Relaxed surfaces of MgTi6N8 (Fm-3m)

Miller indices refer to the conventional cell with roughly a = 8.4 Å. A slab's termination, or an adsorbate's site, needn't be the most stable one. Unless it was free, the lattice is the bulk crystal's, which may come from another functional.

A (100) slab (2 Mg, 16 N and 12 Ti atoms), relaxed in RPBE with the first 15 atoms held:
30
Lattice="5.9847 0 0 0 5.9847 0 0 0 21.0599" pbc="T T F"
Ti 2.992 0 9.478
N 1.505 1.505 9.478
N 4.48 1.505 9.478
Ti 0 2.992 9.478
Mg 2.992 2.992 9.478
N 1.505 4.48 9.478
N 4.48 4.48 9.478
N 0 0 11.606
N 2.992 0 11.594
Ti 1.496 1.496 11.594
Ti 4.489 1.496 11.594
N 0 2.992 11.594
N 2.992 2.992 11.582
Ti 1.496 4.489 11.594
Ti 4.489 4.489 11.594
N 0 0 7.155
N 2.992 2.992 7.243
N 2.992 0 7.376
N 0 2.992 7.376
Ti 1.472 1.472 7.533
Ti 4.513 1.472 7.533
Ti 1.472 4.513 7.533
Ti 4.513 4.513 7.533
Ti 2.992 0 13.61
N 1.478 1.478 13.624
N 4.507 1.478 13.624
Ti 0 2.992 13.61
N 1.478 4.507 13.624
N 4.507 4.507 13.624
Mg 0 0 13.786

A (100) slab (2 Mg, 16 N and 12 Ti atoms), relaxed in RPBE with the first 15 atoms held:
30
Lattice="5.9847 0 0 0 5.9847 0 0 0 21.0599" pbc="T T F"
N 0 0 5.905
N 2.992 2.992 5.993
N 2.992 0 6.126
N 0 2.992 6.126
Ti 1.472 1.472 6.283
Ti 4.513 1.472 6.283
Ti 1.472 4.513 6.283
Ti 4.513 4.513 6.283
Ti 2.992 0 8.228
N 1.505 1.505 8.228
N 4.48 1.505 8.228
Ti 0 2.992 8.228
Mg 2.992 2.992 8.228
N 1.505 4.48 8.228
N 4.48 4.48 8.228
N 2.992 2.992 10.319
N 0 0 10.372
N 2.992 0 10.45
Ti 1.492 1.492 10.477
Ti 4.492 1.492 10.477
N 0 2.992 10.45
Ti 1.492 4.492 10.477
Ti 4.492 4.492 10.477
Ti 2.992 0 12.454
N 1.476 1.476 12.455
N 4.509 1.476 12.455
Ti 0 2.992 12.454
N 1.476 4.509 12.455
N 4.509 4.509 12.455
Mg 0 0 12.604

A (100) slab (2 Mg, 16 N and 12 Ti atoms), relaxed in RPBE with the first 15 atoms held:
30
Lattice="5.9847 0 0 0 5.9847 0 0 0 21.0599" pbc="T T F"
Mg 0 0 6.024
Ti 2.992 0 6.2
N 1.478 1.478 6.186
N 4.507 1.478 6.186
Ti 0 2.992 6.2
N 1.478 4.507 6.186
N 4.507 4.507 6.186
N 0 0 8.204
N 2.992 0 8.216
Ti 1.496 1.496 8.216
Ti 4.489 1.496 8.216
N 0 2.992 8.216
N 2.992 2.992 8.228
Ti 1.496 4.489 8.216
Ti 4.489 4.489 8.216
Ti 2.992 0 10.383
Ti 0 2.992 10.383
Mg 2.992 2.992 10.367
N 1.503 1.503 10.451
N 4.482 1.503 10.451
N 1.503 4.482 10.451
N 4.482 4.482 10.451
Ti 1.474 1.474 12.366
Ti 4.511 1.474 12.366
Ti 1.474 4.511 12.366
Ti 4.511 4.511 12.366
N 2.992 0 12.497
N 0 2.992 12.497
N 2.992 2.992 12.661
N 0 0 12.755

A (100) slab with H added as an adsorbate (1 H, 4 Mg, 32 N and 24 Ti atoms), relaxed in RPBE with the first 30 atoms held:
61
Lattice="5.9847 5.9847 0 -5.9847 5.9847 0 0 0 21.0599" pbc="T T F"
N 0 0 5.905
N 0 5.985 5.905
N -2.992 2.992 5.993
N 2.992 2.992 5.993
N 0 2.992 6.126
N -2.992 5.985 6.126
N 2.992 5.985 6.126
N 0 8.977 6.126
Ti -1.472 1.472 6.283
Ti 1.472 1.472 6.283
Ti -4.513 4.513 6.283
Ti -1.472 4.513 6.283
Ti 1.472 4.513 6.283
Ti 4.513 4.513 6.283
Ti -1.472 7.457 6.283
Ti 1.472 7.457 6.283
N -1.505 1.505 8.228
N 1.505 1.505 8.228
Mg -2.992 2.992 8.228
Ti 0 2.992 8.228
Mg 2.992 2.992 8.228
N -4.48 4.48 8.228
N -1.505 4.48 8.228
N 1.505 4.48 8.228
N 4.48 4.48 8.228
Ti -2.992 5.985 8.228
Ti 2.992 5.985 8.228
N -1.505 7.489 8.228
N 1.505 7.489 8.228
Ti 0 8.977 8.228
N -2.988 2.997 10.305
N 2.99 2.99 10.335
Ti 1.395 7.379 10.332
N 0.004 2.992 10.438
Ti 4.573 4.573 10.35
N 5.946 5.946 10.389
N -2.993 5.989 10.438
N 0.008 5.992 10.367
N 2.989 6 10.43
Ti 4.42 7.543 10.405
N 0.015 8.973 10.43
Ti 1.558 10.405 10.405
Ti 1.44 1.44 10.464
Ti 1.563 4.431 10.49
Ti -1.45 4.535 10.456
Ti -1.554 7.547 10.49
N 1.425 1.425 12.431
Ti 0.05 3.039 12.44
N -1.486 4.499 12.421
Ti -2.946 6.035 12.44
Ti 3.011 6.212 12.45
Ti 0.227 8.996 12.45
N 1.417 4.426 12.454
N -1.559 7.401 12.454
N 1.455 7.44 12.507
N 4.449 7.427 12.454
N 1.443 10.434 12.454
N 4.478 4.478 12.592
Mg 5.941 5.941 12.633
Mg -0.012 5.973 12.601
H 3.772 3.772 12.833

A (100) slab (4 Mg, 32 N and 24 Ti atoms), relaxed in RPBE with the first 30 atoms held:
60
Lattice="5.9847 5.9847 0 -5.9847 5.9847 0 0 0 21.0599" pbc="T T F"
N 0 0 5.905
N 0 5.985 5.905
N -2.992 2.992 5.993
N 2.992 2.992 5.993
N 0 2.992 6.126
N -2.992 5.985 6.126
N 2.992 5.985 6.126
N 0 8.977 6.126
Ti -1.472 1.472 6.283
Ti 1.472 1.472 6.283
Ti -4.513 4.513 6.283
Ti -1.472 4.513 6.283
Ti 1.472 4.513 6.283
Ti 4.513 4.513 6.283
Ti -1.472 7.457 6.283
Ti 1.472 7.457 6.283
N -1.505 1.505 8.228
N 1.505 1.505 8.228
Mg -2.992 2.992 8.228
Ti 0 2.992 8.228
Mg 2.992 2.992 8.228
N -4.48 4.48 8.228
N -1.505 4.48 8.228
N 1.505 4.48 8.228
N 4.48 4.48 8.228
Ti -2.992 5.985 8.228
Ti 2.992 5.985 8.228
N -1.505 7.489 8.228
N 1.505 7.489 8.228
Ti 0 8.977 8.228
N 2.982 2.982 10.318
N 2.983 8.968 10.315
N 0.001 0.001 10.372
Ti 1.456 1.456 10.435
N 0.005 2.988 10.447
N -2.996 5.99 10.447
N 0.002 5.987 10.372
N 2.988 5.989 10.45
Ti 1.453 7.437 10.423
Ti 4.468 7.497 10.447
N 0.005 8.972 10.45
Ti 1.512 10.453 10.447
Ti -1.487 4.498 10.518
Ti 1.513 4.466 10.456
Ti 4.499 4.499 10.528
Ti -1.519 7.498 10.456
N -1.489 4.495 12.435
N 4.498 4.498 12.436
N 1.452 1.452 12.469
Ti 0.117 3.038 12.464
N 1.413 4.437 12.455
Ti -2.946 6.102 12.464
Ti 3.037 6.117 12.465
N -1.548 7.398 12.455
N 1.452 7.437 12.471
N 4.44 7.407 12.459
Ti 0.133 9.022 12.465
N 1.422 10.425 12.459
Mg -0.012 5.973 12.594
Mg 5.973 5.973 12.596

A (100) slab with Cl added as an adsorbate (1 Cl, 4 Mg, 32 N and 24 Ti atoms), relaxed in RPBE with the first 30 atoms held:
61
Lattice="5.9847 5.9847 0 -5.9847 5.9847 0 0 0 21.0599" pbc="T T F"
N 0 0 5.905
N 0 5.985 5.905
N -2.992 2.992 5.993
N 2.992 2.992 5.993
N 0 2.992 6.126
N -2.992 5.985 6.126
N 2.992 5.985 6.126
N 0 8.977 6.126
Ti -1.472 1.472 6.283
Ti 1.472 1.472 6.283
Ti -4.513 4.513 6.283
Ti -1.472 4.513 6.283
Ti 1.472 4.513 6.283
Ti 4.513 4.513 6.283
Ti -1.472 7.457 6.283
Ti 1.472 7.457 6.283
N -1.505 1.505 8.228
N 1.505 1.505 8.228
Mg -2.992 2.992 8.228
Ti 0 2.992 8.228
Mg 2.992 2.992 8.228
N -4.48 4.48 8.228
N -1.505 4.48 8.228
N 1.505 4.48 8.228
N 4.48 4.48 8.228
Ti -2.992 5.985 8.228
Ti 2.992 5.985 8.228
N -1.505 7.489 8.228
N 1.505 7.489 8.228
Ti 0 8.977 8.228
N -2.99 2.992 10.33
N 2.993 2.992 10.338
N -0.009 0.019 10.396
N -0.01 2.992 10.436
N -0.009 5.965 10.396
N 0.014 8.977 10.449
Ti -1.469 1.502 10.489
Ti 1.475 1.518 10.544
Ti -4.478 4.496 10.476
Ti -1.469 4.483 10.489
Ti 1.475 4.467 10.544
Ti 4.491 4.497 10.465
N -2.986 5.998 10.453
N 2.999 5.972 10.453
Ti -1.493 7.472 10.465
Ti 1.507 7.474 10.476
N 1.553 4.602 12.446
N -4.432 7.367 12.446
N 1.418 7.519 12.448
N 1.418 10.435 12.448
N -1.462 1.512 12.455
N -1.462 4.473 12.455
N 4.461 4.567 12.46
Ti 3.02 5.831 12.499
Ti -2.965 6.139 12.499
N -1.524 7.403 12.46
Ti 0.159 8.977 12.473
Mg -5.981 5.984 12.641
Mg 0.004 5.985 12.641
Ti -0.305 2.992 12.797
Cl -0.038 2.993 15.086

A (100) slab (4 Mg, 32 N and 24 Ti atoms), relaxed in RPBE with the first 30 atoms held:
60
Lattice="5.9847 5.9847 0 -5.9847 5.9847 0 0 0 21.0599" pbc="T T F"
N 0 0 5.905
N 0 5.985 5.905
N -2.992 2.992 5.993
N 2.992 2.992 5.993
N 0 2.992 6.126
N -2.992 5.985 6.126
N 2.992 5.985 6.126
N 0 8.977 6.126
Ti -1.472 1.472 6.283
Ti 1.472 1.472 6.283
Ti -4.513 4.513 6.283
Ti -1.472 4.513 6.283
Ti 1.472 4.513 6.283
Ti 4.513 4.513 6.283
Ti -1.472 7.457 6.283
Ti 1.472 7.457 6.283
N -1.505 1.505 8.228
N 1.505 1.505 8.228
Mg -2.992 2.992 8.228
Ti 0 2.992 8.228
Mg 2.992 2.992 8.228
N -4.48 4.48 8.228
N -1.505 4.48 8.228
N 1.505 4.48 8.228
N 4.48 4.48 8.228
Ti -2.992 5.985 8.228
Ti 2.992 5.985 8.228
N -1.505 7.489 8.228
N 1.505 7.489 8.228
Ti 0 8.977 8.228
N -2.991 2.992 10.322
N -2.988 8.977 10.322
N -0.001 0.001 10.37
N -0.015 2.992 10.449
N -2.992 6.001 10.448
N -0.001 5.983 10.37
N 2.993 5.969 10.448
N 0.016 8.977 10.445
Ti 1.489 1.497 10.47
Ti -4.487 4.495 10.465
Ti -1.496 4.497 10.453
Ti 1.489 4.488 10.47
Ti -1.489 7.481 10.455
Ti 1.498 7.474 10.465
Ti 4.489 7.472 10.453
Ti -1.489 10.473 10.455
N -1.428 1.524 12.456
Ti -0.177 2.992 12.471
N -1.428 4.461 12.456
N 1.527 4.562 12.45
N 4.46 4.56 12.456
Ti 3.004 5.818 12.47
Ti -2.981 6.152 12.47
N -4.457 7.407 12.45
N -1.525 7.41 12.456
N 1.422 7.512 12.45
Ti 0.164 8.977 12.467
N 1.422 10.442 12.45
Mg 0.001 0 12.588
Mg 0.001 5.984 12.588

A (100) slab with H added as an adsorbate (1 H, 4 Mg, 32 N and 24 Ti atoms), relaxed in RPBE with the first 30 atoms held:
61
Lattice="5.9847 5.9847 0 -5.9847 5.9847 0 0 0 21.0599" pbc="T T F"
N 0 0 5.905
N 0 5.985 5.905
N -2.992 2.992 5.993
N 2.992 2.992 5.993
N 0 2.992 6.126
N -2.992 5.985 6.126
N 2.992 5.985 6.126
N 0 8.977 6.126
Ti -1.472 1.472 6.283
Ti 1.472 1.472 6.283
Ti -4.513 4.513 6.283
Ti -1.472 4.513 6.283
Ti 1.472 4.513 6.283
Ti 4.513 4.513 6.283
Ti -1.472 7.457 6.283
Ti 1.472 7.457 6.283
N -1.505 1.505 8.228
N 1.505 1.505 8.228
Mg -2.992 2.992 8.228
Ti 0 2.992 8.228
Mg 2.992 2.992 8.228
N -4.48 4.48 8.228
N -1.505 4.48 8.228
N 1.505 4.48 8.228
N 4.48 4.48 8.228
Ti -2.992 5.985 8.228
Ti 2.992 5.985 8.228
N -1.505 7.489 8.228
N 1.505 7.489 8.228
Ti 0 8.977 8.228
N 3.002 3.004 10.305
Ti -4.585 7.376 10.318
N 2.979 8.983 10.341
N 0.002 0.008 10.37
N 0.009 2.984 10.43
Ti 1.544 4.42 10.392
Ti 4.541 4.549 10.429
Ti -1.417 4.584 10.353
N -0.033 5.947 10.39
N -2.992 6.008 10.422
N 2.987 5.975 10.449
Ti -1.56 7.561 10.396
N 0.012 8.978 10.437
Ti -4.422 4.427 10.499
Ti 1.45 7.427 10.456
Ti -1.556 1.569 10.555
Ti 0.167 2.887 12.442
N 4.447 4.567 12.447
Ti -2.939 6.213 12.44
N 1.385 7.468 12.442
N 1.468 1.475 12.492
N -1.421 1.564 12.454
N 1.485 4.508 12.467
Ti 2.967 5.787 12.456
N -1.533 7.449 12.451
Ti 0.124 8.953 12.451
N 1.402 10.424 12.457
N -1.546 4.546 12.585
Mg -0.042 5.94 12.63
Mg 5.973 5.979 12.604
H -2.199 3.796 12.836

A (100) slab (4 Mg, 32 N and 24 Ti atoms), relaxed in RPBE with the first 30 atoms held:
60
Lattice="5.9847 5.9847 0 -5.9847 5.9847 0 0 0 21.0599" pbc="T T F"
N 0 0 5.905
N 0 5.985 5.905
N -2.992 2.992 5.993
N 2.992 2.992 5.993
N 0 2.992 6.126
N -2.992 5.985 6.126
N 2.992 5.985 6.126
N 0 8.977 6.126
Ti -1.472 1.472 6.283
Ti 1.472 1.472 6.283
Ti -4.513 4.513 6.283
Ti -1.472 4.513 6.283
Ti 1.472 4.513 6.283
Ti 4.513 4.513 6.283
Ti -1.472 7.457 6.283
Ti 1.472 7.457 6.283
N -1.505 1.505 8.228
N 1.505 1.505 8.228
Mg -2.992 2.992 8.228
Ti 0 2.992 8.228
Mg 2.992 2.992 8.228
N -4.48 4.48 8.228
N -1.505 4.48 8.228
N 1.505 4.48 8.228
N 4.48 4.48 8.228
Ti -2.992 5.985 8.228
Ti 2.992 5.985 8.228
N -1.505 7.489 8.228
N 1.505 7.489 8.228
Ti 0 8.977 8.228
N 2.989 3.012 10.314
N 2.979 8.984 10.325
N -0.001 0.006 10.372
N 0.001 2.978 10.447
Ti 1.535 4.428 10.414
N -2.995 5.991 10.44
N -0.002 5.992 10.37
N 2.976 5.973 10.45
Ti -4.574 7.387 10.38
Ti 1.425 7.408 10.417
N 0.01 8.974 10.447
Ti -1.456 4.539 10.504
Ti 4.521 4.536 10.477
Ti -1.542 7.542 10.479
Ti 4.425 7.54 10.544
Ti 1.546 10.416 10.469
N -1.43 1.565 12.449
N -1.546 4.601 12.434
N 4.439 4.587 12.448
N -1.546 7.453 12.44
N 1.44 1.491 12.472
Ti 0.107 2.861 12.464
N 1.484 4.533 12.473
Ti 2.936 5.815 12.47
Ti -2.906 6.038 12.456
N 1.415 7.489 12.472
Ti 0.177 8.947 12.471
N 1.415 10.45 12.455
Mg -0.019 5.987 12.595
Mg 5.97 5.981 12.601
